Relaxed structures: R-3m NaErS2(10-14) on I-42d CuInSe2(110)

3 cells of NaErS2(10-14) on 2 of CuInSe2(110), with [20-2-1] along [1-10]; the film is strained by +2.9% and −1.1% in the plane and −0.3% along its normal. The learned potential PET-MAD placed the film on the substrate, for up to three pairs of terminations. DFT then relaxed up to 6 Å on each side of the interface, with the rest of the substrate held and the rest of the film rigid, and the same atoms of each slab alone.

The interface (22 Cu, 21 Er, 22 In, 21 Na, 42 S and 44 Se atoms), relaxed in r2SCAN+rVV10:
172
Lattice="4.7131 6.689 0 -9.4933 6.689 0 0 0 53.76" pbc="T T F"
Se -6.941 7.616 6.744
Se 0.162 7.616 6.744
Se -2.388 4.078 6.911
Se -4.778 10.767 6.911
In -9.012 6.515 7.615
In -1.908 6.515 7.615
Cu -6.826 9.763 7.632
Cu 0.277 9.763 7.632
Cu -6.184 6.815 8.853
Cu 0.919 6.815 8.853
Se -5.91 4.343 8.956
Se 1.193 4.343 8.956
In -1.187 3.265 9.058
In -3.577 9.954 9.058
Se -3.761 7.378 9.188
Se 3.342 7.378 9.188
Se -7.209 7.451 10.957
Se -0.106 7.451 10.957
In -4.744 3.377 11.08
In 2.359 3.377 11.08
Cu -2.399 6.683 11.064
Cu 4.705 6.683 11.064
Se -2.302 4.273 11.214
Se -4.692 10.962 11.214
Se -1.115 0.937 13.005
Se -3.506 7.626 13.005
Cu -1.195 3.345 13.128
In -5.942 6.689 13.128
In 1.161 6.689 13.128
Cu -3.585 10.034 13.128
Se 1.099 4.08 13.252
Se -1.291 10.769 13.252
Se -2.453 4.08 15.05
Se -4.843 10.769 15.05
In 0 0 15.174
Cu -4.747 3.344 15.174
Cu 2.357 3.344 15.174
In -2.39 6.689 15.174
Se -7.057 7.626 15.297
Se 0.046 7.626 15.297
Se -5.862 4.282 17.096
Se 1.241 4.282 17.096
In -1.195 3.345 17.22
Cu -5.942 6.689 17.22
Cu 1.161 6.689 17.22
In -3.585 10.034 17.22
Se -3.648 7.424 17.343
Se 3.455 7.424 17.343
Se -7.199 7.424 19.142
Se -0.096 7.424 19.142
Cu 0 0 19.265
In -4.747 3.344 19.265
In 2.357 3.344 19.265
Cu -2.39 6.689 19.265
Se -2.31 4.282 19.389
Se -4.701 10.971 19.389
Se -1.115 0.937 21.187
Se -3.506 7.626 21.187
Cu -1.195 3.345 21.311
In -5.942 6.689 21.311
In 1.161 6.689 21.311
Cu -3.585 10.034 21.311
Se 1.099 4.08 21.434
Se -1.291 10.769 21.434
Se -4.954 10.843 23.138
Se -2.401 4.008 23.248
In -2.328 6.616 23.301
Cu 0.03 9.951 23.289
Se -7.163 7.737 23.376
In -0.084 0.058 23.456
Cu 2.244 3.466 23.494
Se 0.102 7.566 23.527
Se -5.855 4.352 25.086
In -3.482 9.973 25.072
Cu -6.094 6.727 25.215
Se -3.78 7.426 25.303
In -1.217 3.318 25.485
Se 1.214 4.321 25.507
Cu 1.207 6.749 25.558
Se 3.508 7.407 25.787
Cu -2.216 6.65 26.838
Se -4.611 10.86 27.229
In -4.897 3.497 27.335
Se -7.031 7.18 27.316
In -6.908 9.672 27.339
Se -0.183 7.602 27.365
Se -2.455 4.414 27.482
Cu -4.612 13.256 27.736
S -1.313 10.781 29.605
S -6.775 10.084 30.042
Er -4.014 10.462 29.993
S -4.576 13.141 30.049
Na -0.221 2.629 30.098
Na -6.334 7.039 30.051
S -3.527 7.799 30.137
Er -0.814 8.101 30.104
Na -3.154 4.84 30.218
S -0.311 5.484 30.271
Er 2.298 6.141 30.262
S 1.776 8.665 30.257
S -4.084 10.403 32.704
Er -3.583 7.731 32.839
S -0.931 8.156 32.823
Na -5.923 4.345 32.865
Er -0.429 5.485 32.906
S 2.277 5.896 32.873
Na -9.106 6.612 32.872
S -6.266 7.27 32.925
Er -6.767 9.924 32.871
Na -2.796 2.142 32.95
S 0.079 2.813 32.969
S -3.114 5.06 32.972
S -0.467 5.446 35.593
S -3.631 7.675 35.593
S -6.796 9.905 35.593
S -2.635 2.298 35.731
Er 0.03 2.758 35.662
S -5.799 4.528 35.731
Er -3.134 4.988 35.662
Na 2.387 6.103 35.662
S -8.964 6.758 35.731
Er -6.299 7.218 35.662
Na -0.777 8.332 35.662
Na -3.942 10.562 35.662
Er -2.693 2.253 38.443
S -0.026 2.711 38.374
Er -5.858 4.483 38.443
S -3.19 4.941 38.374
Na -0.336 5.598 38.443
Er -9.022 6.713 38.443
S -6.355 7.17 38.374
Na -3.501 7.828 38.443
Na -6.665 10.057 38.443
S 2.519 6.253 38.511
S -0.645 8.483 38.511
S -3.81 10.712 38.511
S -2.749 2.206 41.154
Na 0.105 2.864 41.223
S -5.914 4.436 41.154
Na -3.059 5.093 41.223
Er 2.461 6.208 41.224
S -9.078 6.666 41.154
Na -6.224 7.323 41.223
Er -0.704 8.438 41.224
Er -3.868 10.668 41.224
S -0.204 5.748 41.292
S -3.369 7.978 41.292
S -6.533 10.208 41.292
S 0.204 2.991 44.042
S -2.96 5.221 44.042
S 2.43 6.148 43.976
S -6.125 7.45 44.042
S -0.735 8.377 43.976
S -3.899 10.607 43.976
Na -2.634 2.326 44.062
Na -5.799 4.555 44.062
Er -0.252 5.705 44.058
Na -8.963 6.785 44.062
Er -3.416 7.935 44.058
Er -6.581 10.164 44.058
Er 0.102 2.847 46.684
Er -3.063 5.077 46.684
Er -6.227 7.306 46.684
S -0.352 5.56 46.788
S -3.517 7.79 46.788
S -6.681 10.019 46.788
Na 2.54 6.306 46.856
Na -0.624 8.536 46.856
Na -3.789 10.766 46.856
S -2.521 2.486 46.964
S -5.685 4.716 46.964
S -8.849 6.945 46.964

The strained slab of R-3m NaErS2(10-14) alone (21 Er, 21 Na and 42 S atoms), relaxed in r2SCAN+rVV10:
84
Lattice="4.7131 6.689 0 -9.4933 6.689 0 0 0 30.24" pbc="T T F"
Na -0.108 2.574 6.745
Na -3.272 4.805 6.745
Na -6.437 7.034 6.745
S 1.771 8.6 6.661
S -1.394 10.83 6.661
S -4.558 13.059 6.661
S -0.361 5.574 6.836
S -3.526 7.804 6.836
S -6.69 10.033 6.836
Er 2.329 6.031 6.956
Er -0.836 8.261 6.955
Er -4 10.491 6.955
Na -2.79 2.126 9.525
Na -5.953 4.354 9.527
Er -0.463 5.43 9.543
Na -9.118 6.585 9.527
Er -3.627 7.66 9.543
Er -6.792 9.889 9.543
S 0.039 2.781 9.624
S -3.126 5.01 9.624
S 2.231 5.892 9.551
S -6.29 7.24 9.624
S -0.934 8.122 9.551
S -4.098 10.351 9.551
Er -0.003 2.712 12.341
Er -3.167 4.942 12.341
S -0.5 5.399 12.272
Na 2.354 6.056 12.341
Er -6.332 7.171 12.341
S -3.664 7.629 12.272
Na -0.81 8.286 12.341
S -6.829 9.859 12.272
Na -3.975 10.516 12.341
S -2.668 2.252 12.41
S -5.832 4.482 12.41
S -8.997 6.711 12.41
Er -2.726 2.207 15.122
S -0.059 2.665 15.053
Er -5.891 4.437 15.122
S -3.223 4.895 15.053
Na -0.369 5.552 15.122
Er -9.055 6.667 15.122
S -6.388 7.124 15.053
Na -3.533 7.781 15.122
Na -6.698 10.011 15.122
S 2.486 6.207 15.191
S -0.678 8.436 15.191
S -3.842 10.666 15.191
S -2.782 2.16 17.834
S -5.946 4.39 17.834
S -9.111 6.62 17.834
Na 0.072 2.817 17.903
Na -3.092 5.047 17.903
Er 2.428 6.162 17.903
Na -6.257 7.277 17.903
Er -0.737 8.392 17.903
Er -3.901 10.621 17.903
S -0.237 5.702 17.971
S -3.401 7.932 17.971
S -6.566 10.162 17.971
Na -2.667 2.28 20.741
S 0.171 2.945 20.721
Na -5.832 4.509 20.741
S -2.993 5.175 20.721
Er -0.285 5.659 20.738
S 2.397 6.102 20.656
Na -8.996 6.739 20.741
S -6.158 7.404 20.721
Er -3.449 7.888 20.738
S -0.768 8.331 20.656
Er -6.614 10.118 20.738
S -3.932 10.561 20.656
Er 0.069 2.801 23.364
Er -3.096 5.031 23.364
Er -6.26 7.26 23.364
S -0.385 5.514 23.468
Na 2.507 6.26 23.535
S -3.549 7.743 23.468
Na -0.657 8.49 23.535
S -6.714 9.973 23.468
Na -3.822 10.72 23.535
S -2.554 2.44 23.644
S -5.718 4.67 23.644
S -8.882 6.899 23.644
